Relaxed surfaces of SnAg7 (P-6m2)

Miller indices refer to the conventional cell with roughly a = 5.9 Å, c = 4.7 Å. A slab's termination, or an adsorbate's site, needn't be the most stable one. Unless it was free, the lattice is the bulk crystal's, which may come from another functional.

A (10-10) slab (21 Ag and 3 Sn atoms), relaxed in r2SCAN+rVV10 with the first 8 atoms held:
24
Lattice="4.78 0 0 0 5.8358 0 0 0 27.8772" pbc="T T F"
Ag 2.39 0 12.278
Ag 2.39 2.918 12.254
Ag 0 1.459 13.096
Ag 0 4.377 13.096
Ag 2.39 1.438 14.769
Ag 2.39 4.398 14.769
Ag 0 0 15.623
Sn 0 2.918 15.623
Ag 2.39 0 7.264
Ag 2.39 2.918 7.29
Ag 0 1.477 7.949
Ag 0 4.359 7.949
Ag 2.39 1.474 9.716
Ag 2.39 4.362 9.716
Sn 0 0 10.563
Ag 0 2.918 10.554
Ag 2.39 0 17.318
Ag 2.39 2.918 17.344
Ag 0 1.442 18.125
Ag 0 4.394 18.125
Ag 2.39 1.456 19.848
Ag 2.39 4.38 19.848
Ag 0 2.918 20.527
Sn 0 0 20.679

A (20-21) slab (35 Ag and 5 Sn atoms), relaxed in r2SCAN+rVV10 with the first 8 atoms held:
40
Lattice="5.8358 0 0 2.9179 10.8137 0 0 0 23.7297" pbc="T T F"
Ag 2.918 4.226 11.668
Sn 5.836 4.226 11.668
Ag 4.377 9.633 11.668
Ag 7.295 9.633 11.668
Ag 2.918 1.326 12.041
Ag 4.356 6.738 12.03
Ag 7.315 6.738 12.03
Ag 5.836 1.314 12.062
Sn 2.916 6.608 7.095
Ag 1.498 1.246 7.286
Ag 4.335 1.246 7.285
Ag 5.834 6.606 7.267
Ag 2.917 3.722 7.551
Ag 5.834 3.697 7.571
Ag 4.406 9.073 7.585
Ag 7.26 9.072 7.587
Ag 1.479 5.408 9.412
Ag 4.355 5.407 9.414
Sn 2.914 10.77 9.388
Ag 5.833 10.794 9.446
Ag 1.483 2.526 9.82
Ag 4.351 2.525 9.819
Ag 2.917 7.871 9.839
Ag 5.835 7.905 9.835
Ag 2.92 8.452 13.849
Ag 1.478 3.011 13.902
Ag 4.359 3.011 13.901
Sn 5.838 8.448 13.895
Ag 1.445 0.181 14.265
Ag 4.393 0.179 14.265
Ag 5.835 5.55 14.295
Ag 2.918 5.558 14.264
Ag 5.838 1.848 16.13
Ag 4.355 7.229 16.151
Ag 7.319 7.229 16.151
Sn 2.922 1.852 16.331
Ag 1.45 4.373 16.41
Ag 4.385 4.373 16.409
Ag 2.918 9.7 16.413
Ag 5.836 9.769 16.435

A (0001) slab (21 Ag and 3 Sn atoms), relaxed in r2SCAN+rVV10 with the first 8 atoms held:
24
Lattice="5.8358 0 0 -2.9179 5.054 0 0 0 26.35" pbc="T T F"
Ag 1.48 0.854 11.98
Ag 4.356 0.854 11.98
Ag 2.918 3.345 11.98
Ag 0 3.369 11.98
Sn 0 0 14.37
Ag 2.918 0 14.37
Ag -1.459 2.527 14.37
Ag 1.459 2.527 14.37
Ag 1.482 0.856 7.169
Ag 4.354 0.856 7.169
Ag 2.918 3.343 7.169
Ag 0 3.369 7.193
Sn 0 0 9.57
Ag 2.918 0.003 9.589
Ag 1.462 2.525 9.589
Ag 4.374 2.525 9.589
Ag 0 3.369 16.738
Ag 1.461 0.844 16.777
Ag 4.375 0.844 16.777
Ag 2.918 3.367 16.777
Ag -1.457 2.528 19.119
Ag 1.457 2.528 19.119
Ag 0 5.051 19.119
Sn 0 0 19.357

A (10-11) slab (21 Ag and 3 Sn atoms), relaxed in r2SCAN+rVV10 with the first 8 atoms held:
24
Lattice="5.8358 0 0 2.9179 6.9564 0 0 0 23.6608" pbc="T T F"
Ag 2.918 4.073 10.689
Ag 5.836 4.09 10.673
Sn 0 0 11.252
Ag 2.918 0 11.251
Ag 1.48 2.263 12.401
Ag 4.356 2.263 12.401
Ag 4.377 5.12 12.988
Ag 7.295 5.12 12.988
Ag 2.918 0.828 7.397
Ag 5.836 0.833 7.399
Sn 2.918 3.713 7.612
Ag 5.836 3.654 7.809
Ag 4.394 5.867 8.885
Ag 7.277 5.867 8.885
Ag 1.475 1.875 9.566
Ag 4.361 1.875 9.566
Ag 2.918 0.415 14.093
Ag 5.836 0.431 14.121
Ag 2.918 3.337 14.752
Sn 5.836 3.37 14.915
Ag 4.356 5.613 15.84
Ag 7.315 5.613 15.84
Ag 1.496 1.391 16.329
Ag 4.34 1.391 16.329

A (30-31) slab (49 Ag and 7 Sn atoms), relaxed in r2SCAN+rVV10 with the first 24 atoms held:
56
Lattice="5.8358 0 0 2.9179 15.2046 0 0 0 24.7276" pbc="T T F"
Ag 4.377 9.856 10.378
Ag 7.295 9.856 10.378
Ag 2.918 12.383 10.4
Ag 5.836 12.39 10.378
Ag 2.918 4.508 11.172
Sn 5.836 4.508 11.172
Ag 1.48 7.046 11.161
Ag 4.356 7.046 11.161
Ag 2.918 1.694 11.967
Ag 5.836 1.686 11.989
Ag 4.377 14.365 11.967
Ag 7.295 14.365 11.967
Ag 4.356 11.555 12.75
Ag 7.315 11.555 12.75
Ag 2.918 9.016 12.761
Sn 5.836 9.016 12.761
Ag 1.459 3.668 13.556
Ag 4.377 3.668 13.556
Ag 2.918 6.202 13.555
Ag 5.836 6.194 13.578
Ag 1.438 0.858 14.339
Ag 4.398 0.858 14.339
Ag 2.918 13.525 14.35
Sn 5.836 13.525 14.35
Ag 1.489 0.916 7.294
Ag 4.341 0.917 7.295
Ag 2.916 3.392 7.325
Ag 5.835 3.398 7.305
Sn 2.912 10.704 7.915
Ag 4.406 13.226 7.998
Ag 7.259 13.224 7.998
Ag 5.832 10.723 8.053
Ag 1.475 5.432 8.714
Ag 4.36 5.432 8.714
Ag 2.918 7.918 8.784
Ag 5.836 7.891 8.784
Ag 1.476 2.569 9.626
Ag 4.36 2.57 9.625
Sn 2.912 15.152 9.563
Ag 5.833 15.2 9.606
Ag 4.364 8.154 15.097
Ag 7.309 8.155 15.097
Ag 2.917 10.724 15.132
Ag 5.835 10.736 15.162
Ag 5.838 2.824 15.912
Ag 1.456 5.349 15.966
Ag 4.379 5.347 15.967
Sn 2.922 2.828 16.085
Ag 2.92 -0.001 16.682
Ag 2.917 15.153 16.674
Ag 4.356 12.666 16.769
Ag 7.316 12.666 16.77
Ag 5.836 7.387 17.394
Ag 4.376 9.891 17.422
Ag 7.293 9.893 17.421
Sn 2.917 7.378 17.537

A (30-32) slab (56 Ag and 8 Sn atoms), relaxed in r2SCAN+rVV10 with the first 24 atoms held:
64
Lattice="5.8358 0 0 0 17.5444 0 0 0 24.7274" pbc="T T F"
Ag 1.48 6.353 10.633
Ag 4.356 6.353 10.633
Ag 1.459 9.27 10.643
Ag 4.377 9.27 10.643
Ag 0 11.709 11.331
Ag 0 14.633 11.331
Sn 2.918 14.633 11.331
Ag 2.918 11.695 11.351
Ag 1.459 2.451 12.02
Ag 4.377 2.451 12.02
Ag 1.438 17.078 12.01
Ag 4.398 17.078 12.01
Ag 0 4.876 12.728
Ag 2.918 4.89 12.708
Sn 0 7.814 12.708
Ag 2.918 7.814 12.708
Ag 1.48 10.26 13.387
Ag 4.356 10.26 13.387
Ag 1.459 13.177 13.397
Ag 4.377 13.177 13.397
Ag 0 0.995 14.085
Sn 2.918 0.995 14.085
Ag 0 15.616 14.085
Ag 2.918 15.602 14.105
Sn 0 0.076 7.098
Ag 2.918 0.036 7.287
Ag 0 14.713 7.387
Ag 2.918 14.716 7.373
Ag 1.495 2.44 7.89
Ag 4.341 2.44 7.89
Ag 1.499 5.403 7.964
Ag 4.336 5.403 7.964
Sn 2.918 10.694 8.45
Ag 0 7.796 8.565
Ag 2.918 7.823 8.572
Ag 0 10.687 8.614
Ag 1.442 13.089 9.203
Ag 4.393 13.089 9.203
Ag 1.443 16.129 9.313
Ag 4.392 16.129 9.313
Sn 0 3.872 9.901
Ag 0 0.959 9.975
Ag 2.918 1.002 9.988
Ag 2.918 3.894 9.966
Ag 1.444 3.456 14.767
Ag 4.391 3.456 14.767
Ag 1.478 6.291 14.758
Ag 4.357 6.291 14.758
Ag 0 8.744 15.407
Ag 2.918 8.743 15.388
Ag 2.918 11.769 15.49
Sn 0 11.83 15.647
Ag 1.473 14.239 16.109
Ag 4.363 14.239 16.109
Ag 1.439 17.062 16.173
Ag 4.397 17.062 16.173
Ag 0 1.927 16.764
Ag 2.918 1.967 16.786
Ag 0 4.866 16.832
Sn 2.918 4.832 17.042
Ag 1.452 7.3 17.414
Ag 4.384 7.3 17.414
Ag 1.486 10.106 17.378
Ag 4.349 10.106 17.378

A (30-32) slab (56 Ag and 8 Sn atoms), relaxed in r2SCAN+rVV10 with the first 21 atoms held:
64
Lattice="5.8358 0 0 0 17.5444 0 0 0 25.4058" pbc="T T F"
Ag 2.918 7.788 10.662
Ag 1.438 13.171 11.321
Ag 4.398 13.171 11.321
Ag 1.459 16.088 11.331
Ag 4.377 16.088 11.331
Ag 0 0.969 12.039
Ag 2.918 0.983 12.019
Sn 0 3.907 12.019
Ag 2.918 3.907 12.019
Ag 1.48 6.353 12.698
Ag 4.356 6.353 12.698
Ag 1.459 9.27 12.708
Ag 4.377 9.27 12.708
Ag 0 11.709 13.396
Ag 2.918 11.695 13.416
Ag 0 14.633 13.396
Sn 2.918 14.633 13.396
Ag 1.459 2.451 14.085
Ag 4.377 2.451 14.085
Ag 1.438 17.078 14.075
Ag 4.398 17.078 14.075
Ag 1.481 1.616 7.382
Ag 4.355 1.616 7.382
Sn 2.918 6.874 7.784
Ag 0 3.976 7.935
Ag 2.918 3.99 7.906
Ag 0 6.846 7.963
Ag 1.426 9.249 8.573
Ag 4.41 9.249 8.573
Ag 1.427 12.186 8.645
Ag 4.409 12.186 8.645
Sn 0 17.367 9.059
Ag 2.918 14.601 9.249
Ag 0 14.57 9.254
Ag 2.918 17.499 9.274
Ag 1.471 2.433 10.01
Ag 4.365 2.433 10.01
Ag 1.481 5.389 9.958
Ag 4.355 5.389 9.958
Sn 2.918 10.684 10.597
Ag 0 7.808 10.67
Ag 0 10.707 10.655
Ag 2.918 7.83 14.72
Ag 0 4.901 14.801
Ag 2.918 4.904 14.766
Sn 0 7.809 14.764
Ag 1.443 13.159 15.425
Ag 4.393 13.159 15.425
Ag 1.466 10.293 15.451
Ag 4.37 10.293 15.451
Ag 0 1.01 16.129
Ag 0 15.654 16.15
Ag 2.918 15.726 16.228
Sn 2.918 1.015 16.322
Ag 1.453 3.472 16.76
Ag 4.383 3.472 16.76
Ag 1.485 6.319 16.854
Ag 4.35 6.319 16.854
Ag 2.918 8.737 17.418
Ag 0 8.769 17.456
Ag 2.918 11.655 17.5
Sn 0 11.622 17.734
Ag 1.481 14.099 18.018
Ag 4.355 14.099 18.018

A (30-31) slab (49 Ag and 7 Sn atoms), relaxed in r2SCAN+rVV10 with the first 24 atoms held:
56
Lattice="5.8358 0 0 2.9179 15.2046 0 0 0 24.7615" pbc="T T F"
Ag 2.918 4.508 10.389
Sn 5.836 4.508 10.389
Ag 1.48 7.046 10.378
Ag 4.356 7.046 10.378
Ag 2.918 1.694 11.183
Ag 5.836 1.686 11.206
Ag 4.377 14.365 11.184
Ag 7.295 14.365 11.184
Ag 2.918 9.016 11.978
Sn 5.836 9.016 11.978
Ag 4.356 11.555 11.967
Ag 7.315 11.555 11.967
Ag 1.459 3.668 12.772
Ag 4.377 3.668 12.772
Ag 2.918 6.202 12.772
Ag 5.836 6.194 12.795
Ag 1.438 0.858 13.555
Ag 4.398 0.858 13.555
Ag 2.918 13.525 13.567
Sn 5.836 13.525 13.567
Ag 4.377 8.176 14.361
Ag 7.295 8.176 14.361
Ag 2.918 10.711 14.361
Ag 5.836 10.703 14.384
Sn 2.903 10.655 7.091
Ag 5.825 10.7 7.282
Ag 4.386 13.156 7.369
Ag 7.272 13.154 7.367
Ag 2.918 7.902 7.983
Ag 5.835 7.889 7.998
Ag 1.493 5.416 8.064
Ag 4.344 5.415 8.064
Sn 5.821 0.092 8.622
Ag 2.91 0.039 8.755
Ag 1.49 2.559 8.806
Ag 4.341 2.562 8.804
Ag 4.35 9.854 9.579
Ag 7.315 9.853 9.579
Ag 2.915 12.373 9.685
Ag 5.834 12.389 9.663
Sn 2.923 2.811 15.106
Ag 5.838 2.829 15.076
Ag 1.45 5.413 15.136
Ag 4.387 5.415 15.137
Ag 4.355 12.638 15.987
Ag 7.317 12.637 15.987
Ag 2.919 15.142 16.026
Ag 5.839 15.158 16.02
Ag 5.838 7.336 16.737
Ag 4.39 9.869 16.668
Ag 7.284 9.868 16.668
Sn 2.92 7.383 16.934
Ag 1.428 1.999 17.433
Ag 4.412 1.997 17.433
Ag 2.92 4.528 17.45
Ag 5.836 4.476 17.444

A (10-13) slab (49 Ag and 7 Sn atoms), relaxed in r2SCAN+rVV10 with the first 24 atoms held:
56
Lattice="5.8358 0 0 2.9179 15.8975 0 0 0 24.5307" pbc="T T F"
Ag 5.836 8.729 10.246
Ag 2.918 8.752 10.239
Sn 0 0 10.492
Ag 2.918 0 10.492
Ag 1.438 6.353 10.995
Ag 4.398 6.353 10.995
Ag 4.377 13.487 11.252
Ag 7.295 13.487 11.252
Ag 2.918 3.909 11.766
Ag 5.836 3.932 11.759
Ag 2.918 11.078 12.012
Sn 5.836 11.077 12.012
Ag 1.48 1.533 12.515
Ag 4.356 1.533 12.515
Ag 4.377 8.667 12.772
Ag 7.295 8.667 12.772
Ag 2.918 14.987 13.286
Ag 5.836 15.009 13.278
Sn 2.918 6.257 13.532
Ag 5.836 6.258 13.532
Ag 4.356 12.611 14.035
Ag 7.315 12.611 14.035
Ag 1.459 3.847 14.292
Ag 4.377 3.847 14.292
Ag 2.916 2.325 7.39
Ag 5.835 2.356 7.395
Sn 5.832 9.669 7.429
Ag 2.915 9.629 7.539
Ag 4.391 15.882 7.96
Ag 7.278 15.882 7.958
Ag 1.434 7.268 8.231
Ag 4.399 7.267 8.231
Ag 2.917 13.521 8.707
Ag 5.835 13.55 8.704
Sn 2.919 4.887 8.789
Ag 5.836 4.83 8.943
Ag 4.369 11.192 9.426
Ag 7.3 11.191 9.427
Ag 1.465 2.452 9.794
Ag 4.369 2.451 9.794
Ag 2.918 10.16 14.741
Ag 5.835 10.181 14.752
Ag 2.918 1.411 15.107
Sn 5.836 1.342 15.201
Ag 1.449 7.795 15.606
Ag 4.385 7.795 15.607
Ag 4.394 14.872 15.8
Ag 7.28 14.872 15.799
Ag 5.835 5.436 16.314
Ag 2.917 5.449 16.364
Ag 2.92 12.529 16.548
Sn 5.839 12.57 16.748
Ag 1.482 3.118 16.98
Ag 4.352 3.117 16.98
Ag 4.363 10.129 17.148
Ag 7.311 10.128 17.147

A (31-40) slab (56 Ag and 8 Sn atoms), relaxed in r2SCAN+rVV10 with the first 28 atoms held:
64
Lattice="4.78 0 0 0 21.0413 0 0 0 27.4592" pbc="T T F"
Ag 2.39 10.099 11.365
Ag 2.39 20.631 11.405
Ag 0 8.497 11.849
Ag 0 19.018 11.849
Ag 2.39 2.428 12.083
Ag 2.39 12.971 12.076
Sn 0 11.33 12.55
Ag 0 0.809 12.55
Ag 2.39 5.255 12.807
Ag 2.39 15.764 12.767
Ag 0 3.642 13.251
Ag 0 14.162 13.251
Ag 2.39 8.093 13.484
Ag 2.39 18.636 13.478
Ag 0 6.474 13.952
Sn 0 16.995 13.952
Ag 2.39 0.387 14.169
Ag 2.39 10.92 14.209
Ag 0 9.307 14.653
Ag 0 19.827 14.652
Ag 2.39 3.26 14.88
Ag 2.39 13.758 14.886
Sn 0 1.619 15.353
Ag 0 12.139 15.353
Ag 2.39 6.052 15.57
Ag 2.39 16.584 15.61
Ag 0 4.451 16.054
Ag 0 14.972 16.054
Ag 2.39 3.732 7.386
Ag 0 2.279 7.87
Ag 2.39 6.552 7.954
Ag 0 5.027 8.273
Ag 2.39 9.338 8.662
Ag 0 7.807 8.969
Ag 2.39 1.592 9.322
Ag 2.39 12.146 9.344
Ag 0 10.564 9.661
Sn 0 21.012 9.725
Ag 2.39 4.468 10.014
Ag 2.39 14.955 10.062
Ag 0 13.398 10.363
Ag 0 2.86 10.543
Ag 2.39 7.328 10.684
Ag 2.39 17.78 10.741
Ag 0 16.173 11.048
Sn 0 5.688 11.17
Ag 2.39 8.886 16.294
Ag 2.39 19.402 16.284
Ag 0 17.802 16.744
Sn 0 7.264 16.788
Ag 2.39 1.197 16.97
Ag 2.39 11.723 16.999
Ag 0 10.137 17.353
Ag 0 20.594 17.373
Ag 2.39 4.032 17.633
Ag 2.39 14.54 17.699
Ag 0 2.545 18.19
Sn 0 12.94 18.172
Ag 2.39 17.357 18.401
Ag 0 15.79 18.752
Ag 2.39 20.151 19.087
Ag 2.39 1.934 19.608
Sn 0 18.587 19.569
Ag 0 0.432 19.983

A (21-31) slab (42 Ag and 6 Sn atoms), relaxed in r2SCAN+rVV10 with the first 20 atoms held:
48
Lattice="7.5435 0 0 -3.7431 10.536 0 0 0 24.456" pbc="T T F"
Sn 3.029 3.245 10.161
Ag -2.615 8.513 10.161
Ag 3.399 6.1 10.748
Ag 1.514 0.803 10.773
Ag 0.772 4.867 11.047
Ag 2.672 10.135 11.048
Ag -0.743 2.437 11.639
Ag 1.173 7.699 11.622
Ag 4.157 1.221 11.935
Sn -1.486 6.489 11.934
Ag 4.543 4.047 12.547
Ag -1.116 9.344 12.521
Ag 1.9 2.844 12.821
Ag 3.8 8.112 12.821
Ag 0.402 0.407 13.396
Ag 2.286 5.681 13.413
Ag -0.357 4.466 13.708
Sn 1.543 9.734 13.708
Ag 5.656 2.053 14.295
Ag 0.029 7.292 14.32
Ag -0.727 4.89 7.42
Ag 1.142 10.129 7.398
Ag 4.227 3.707 7.622
Ag -1.417 8.949 7.638
Ag 2.693 1.23 8.096
Ag 4.589 6.515 8.117
Sn 0.04 0.017 8.207
Ag 1.925 5.325 8.392
Ag 2.349 8.101 8.942
Ag 0.403 2.818 8.952
Ag 5.362 1.65 9.247
Ag -0.249 6.948 9.21
Ag 5.723 4.473 9.909
Ag 0.057 9.734 9.929
Ag 2.974 0.834 14.529
Ag 4.882 6.075 14.539
Ag 3.351 3.639 15.221
Ag -2.298 8.873 15.204
Ag 2.641 7.716 15.551
Sn 0.725 2.499 15.718
Ag 6.802 0.018 16.081
Ag 1.138 5.33 16.107
Ag 5.974 4.079 16.331
Ag 0.383 9.289 16.371
Ag 4.502 1.558 16.817
Ag -1.152 6.891 16.828
Ag 1.941 0.327 17.082
Sn 3.776 5.731 17.19

A (21-32) slab (49 Ag and 7 Sn atoms), relaxed in r2SCAN+rVV10 with the first 20 atoms held:
56
Lattice="7.5435 0 0 1.4858 12.5247 0 0 0 24.5967" pbc="T T F"
Ag 1.888 6.127 10.7
Ag 6.37 12.373 10.678
Ag 2.257 1.092 10.931
Sn 6.772 7.354 10.931
Ag 0.743 3.543 11.428
Ag 5.258 9.825 11.414
Ag 5.643 4.769 11.677
Ag 2.615 11.031 11.677
Ag 7.174 0.956 12.192
Ag 4.113 7.203 12.171
Sn 4.515 2.184 12.423
Ag 1.486 8.446 12.423
Ag 3 4.654 12.906
Ag 7.515 10.897 12.92
Ag 7.901 5.861 13.169
Ag 4.872 12.123 13.169
Ag 1.856 2.032 13.663
Ag 6.402 8.31 13.684
Ag 6.772 3.275 13.915
Sn 3.743 9.538 13.915
Ag 6.269 1.563 7.425
Ag 3.33 7.791 7.431
Ag 4.815 3.912 7.845
Sn 2.236 5.183 7.812
Ag 1.835 10.127 7.829
Ag 6.784 11.433 8.035
Ag 3.684 1.339 8.47
Ag 8.248 7.623 8.47
Ag 1.126 2.659 8.661
Ag 5.644 8.896 8.658
Ag 7.167 5.012 9.125
Ag 4.18 11.266 9.125
Sn 0.149 0.022 9.289
Ag 4.537 6.243 9.435
Ag 6.027 2.497 9.99
Ag 3.023 8.731 9.998
Ag 3.325 3.706 10.208
Ag 7.885 9.958 10.227
Ag 5.281 5.739 14.374
Ag 2.212 12.014 14.392
Ag 5.643 0.656 14.605
Ag 2.572 6.927 14.589
Ag 4.043 3.155 15.211
Ag 8.528 9.406 15.205
Ag 6.005 10.648 15.516
Sn 1.487 4.36 15.632
Ag 3.004 0.531 15.894
Ag 7.497 6.815 15.898
Ag 0.405 1.744 16.129
Ag 4.97 8.057 16.162
Ag 6.339 4.231 16.553
Ag 3.305 10.52 16.572
Ag 3.853 5.541 16.771
Sn 8.229 11.716 16.963
Ag 5.323 1.662 17.167
Ag 2.336 7.9 17.163
